Relaxed point defects in NbC (Fm-3m)

Each is one defect in a periodic cell, named by the atoms that it adds and removes. Nearby atoms may have rearranged, and its site needn't be the most stable one. Unless it was free, the lattice is the bulk crystal's, which may come from another functional.

Ge in place of one C atom (C26GeNb27), relaxed in r2SCAN:
54
Lattice="6.7226 0 -6.7226 -6.7226 -6.7226 0 0 6.7226 -6.7226" pbc="T T T"
Nb -0.005 -2.222 -11.21
Nb -2.219 -0.008 -11.21
C 0.001 -0.001 -11.2
Ge 2.257 2.253 -11.196
C 4.485 4.483 -11.201
C 0.001 -2.242 -8.965
C -2.241 0 -8.964
C 2.249 0 -8.962
C 0.001 2.247 -8.962
C 4.485 2.246 -8.962
C 2.249 4.483 -8.962
Nb -0.004 -4.49 -8.947
Nb -2.22 -2.223 -8.948
Nb 2.233 -2.221 -8.945
Nb -0.001 -0.004 -8.947
Nb -2.218 2.234 -8.945
Nb 2.232 6.715 -8.946
Nb 2.232 2.232 -8.771
Nb -2.219 -4.489 -6.732
C 0.001 -4.475 -6.723
C -2.241 -2.242 -6.723
Nb -0.001 -2.222 -6.729
C 2.249 -2.239 -6.723
C -4.473 -0.001 -6.724
Nb -2.219 -0.005 -6.729
C 0.002 0.001 -6.722
Nb 2.231 -0.006 -6.731
C 4.481 0 -6.723
C -2.238 2.246 -6.723
Nb -0.003 2.232 -6.73
C 2.253 2.249 -6.666
C 0.001 4.479 -6.722
Nb 2.232 4.501 -6.732
Nb -4.479 -4.48 -4.481
C -2.284 -4.474 -4.476
Nb -0.172 -4.491 -4.489
C -4.471 -2.287 -4.476
Nb -2.218 -2.221 -4.487
C 0.002 -2.239 -4.478
Nb 2.232 -2.045 -4.488
Nb -4.492 -0.175 -4.489
C -2.238 0 -4.478
Nb -0.003 -0.006 -4.488
C 2.253 0.058 -4.476
Nb -2.041 2.233 -4.488
C 0.061 2.249 -4.476
C -4.47 -4.474 -2.289
C -2.24 -2.241 -2.241
Nb -0.002 -2.222 -2.225
Nb -2.219 -0.005 -2.225
C 0.001 0 -2.243
Nb -4.492 -4.491 -0.178
Nb -2.219 -2.223 -0.007
Nb -0.001 -0.004 -0.006
